Relaxed crystal structures

CPN3 (Cmcm), relaxed in r2SCAN+rVV10:
{"group": "Cmcm", "cell": {"a": 2.78, "b": 16.398, "c": 4.955}, "sites": [["C", "4c", 0, 0.1034, 0.25], ["P", "4c", 0, 0.837, 0.25], ["N", "4c", 0, 0.2881, 0.25], ["N", "8f", 0, 0.0978, 0.0066]]}

CPN3 (R-3c), relaxed in r2SCAN+rVV10:
{"group": "R-3c", "cell": {"a": 4.292, "c": 12.983}, "sites": [["P", "6b", 0, 0, 0], ["C", "6a", 0, 0, 0.25], ["N", "18e", 0.3121, 0, 0.25]]}

CPN3 (P21), relaxed in r2SCAN+rVV10:
{"group": "P2_1", "cell": {"a": 4.812, "b": 4.276, "c": 4.801, "beta": 120.65}, "sites": [["P", "2a", 0.2992, 0.28, 0.3049], ["C", "2a", 0.6476, 0.2771, 0.9939], ["N", "2a", 0.4243, 0.6463, 0.3254], ["N", "2a", 0.588, 0.6225, 0.9384], ["N", "2a", 0.9586, 0.201, 0.2345]]}

C3N4 (P63/m), relaxed in r2SCAN+rVV10:
{"group": "P6_3/m", "cell": {"a": 6.409, "c": 2.41}, "sites": [["C", "6h", 0.1783, 0.7731, 0.25], ["N", "6h", 0.33, 0.0332, 0.25], ["N", "2c", "1/3", "2/3", 0.25]]}

CPN3 (C2), relaxed in r2SCAN+rVV10:
{"group": "C2", "cell": {"a": 12.14, "b": 4.524, "c": 5.422, "beta": 134.6}, "sites": [["C", "4c", 0.8886, 0.155, 0.9404], ["P", "4c", 0.8527, 0.6287, 0.1087], ["N", "4c", 0.8536, 0.4383, 0.867], ["N", "4c", 0.7987, -0.0173, -0.0405], ["N", "2a", 0, 0.0079, 0], ["N", "2b", 0, 0.6228, 0.5]]}

CPN3 (P3), relaxed in r2SCAN+rVV10:
{"group": "P3", "cell": {"a": 4.824, "c": 33.753}, "sites": [["N", "3d", 0.6203, 0, 0], ["P", "1b", "1/3", "2/3", 0.0132], ["P", "1c", "2/3", "1/3", 0.0132], ["N", "1b", "1/3", "2/3", 0.0635], ["N", "1c", "2/3", "1/3", 0.0635], ["P", "1b", "1/3", "2/3", 0.107], ["P", "1c", "2/3", "1/3", 0.107], ["N", "3d", 0.3354, 0, 0.1296], ["P", "1a", 0, 0, 0.1472], ["N", "1a", 0, 0, 0.1927], ["P", "1a", 0, 0, 0.2388], ["N", "3d", 0.6682, 0, 0.2565], ["P", "1b", "1/3", "2/3", 0.2812], ["P", "1c", "2/3", "1/3", 0.2812], ["C", "1b", "1/3", "2/3", 0.3867], ["C", "1c", "2/3", "1/3", 0.387], ["C", "3d", 0.1667, 0.3335, 0.3867], ["C", "3d", 0.3334, 0.1667, 0.3868], ["N", "1b", "1/3", "2/3", 0.4824], ["N", "1b", "1/3", "2/3", 0.5148], ["N", "1c", "2/3", "1/3", 0.5626], ["N", "1c", "2/3", "1/3", 0.595], ["N", "1a", 0, 0, 0.6432], ["N", "1a", 0, 0, 0.6756], ["N", "1b", "1/3", "2/3", 0.7241], ["N", "1b", "1/3", "2/3", 0.7565], ["N", "1c", "2/3", "1/3", 0.8047], ["N", "1c", "2/3", "1/3", 0.8371], ["N", "1a", 0, 0, 0.8846], ["N", "1a", 0, 0, 0.917]]}

P3N5 (P-3), relaxed in r2SCAN+rVV10:
{"group": "P-3", "cell": {"a": 7.365, "c": 7.368}, "sites": [["P", "6g", 0.4189, 0.1454, 0.2099], ["P", "6g", 0.5819, 0.8698, 0.2083], ["N", "6g", 0.27, 0.2163, 0.3016], ["N", "6g", 0.5289, 0.6288, 0.2854], ["N", "2d", "2/3", "1/3", 0.2823], ["N", "6g", 0.4213, 0.1386, 0.0006]]}

CPN3 (R-3m), relaxed in r2SCAN+rVV10:
{"group": "R-3m", "cell": {"a": 12.998, "c": 7.842}, "sites": [["P", "18f", 0.4004, 0, 0], ["C", "18h", 0.9428, 0.0572, 0.6947], ["N", "18h", 0.8825, 0.1175, 0.6832], ["N", "18h", 0.0612, 0.9388, 0.6961], ["N", "18g", 0.3243, 0, 0.5]]}

CPN3 (Pnma), relaxed in r2SCAN+rVV10:
{"group": "Pnma", "cell": {"a": 4.735, "b": 8.944, "c": 6.485}, "sites": [["C", "4a", 0, 0, 0], ["P", "4c", 0.2417, 0.25, 0.1314], ["N", "4c", 0.5728, 0.25, 0.1588], ["N", "8d", 0.1578, 0.1057, -0.0169]]}

CPN3 (R32), relaxed in r2SCAN+rVV10:
{"group": "R32", "cell": {"a": 8.274, "c": 7.636}, "sites": [["C", "9d", 0.1552, 0, 0], ["P", "9e", 0.194, 0, 0.5], ["N", "9d", 0.3288, 0, 0], ["N", "9d", 0.8364, 0, 0], ["N", "9e", 0.8145, 0, 0.5]]}

CPN3 (P63/mmc), relaxed in r2SCAN+rVV10:
{"group": "P6_3/mmc", "cell": {"a": 12.919, "c": 5.294}, "sites": [["P", "12j", 0.2678, 0.3311, 0.25], ["C", "6h", 0.0572, 0.1144, 0.25], ["C", "6h", 0.276, 0.552, 0.25], ["N", "6h", 0.1171, 0.2342, 0.25], ["N", "6h", 0.2151, 0.4302, 0.25], ["N", "6h", 0.9385, 0.877, 0.25], ["N", "6h", 0.3949, 0.7898, 0.25], ["N", "12i", 0.3315, 0, 0]]}

CPN3 (P212121), relaxed in r2SCAN+rVV10:
{"group": "P2_12_12_1", "cell": {"a": 4.249, "b": 4.755, "c": 10.455}, "sites": [["C", "4a", 0.0705, 0.1875, 0.4507], ["P", "4a", 0.0798, 0.4619, 0.6843], ["N", "4a", 0.0026, 0.7849, 0.6926], ["N", "4a", 0.054, 0.5686, 0.1455], ["N", "4a", 0.0987, 0.8208, 0.9538]]}
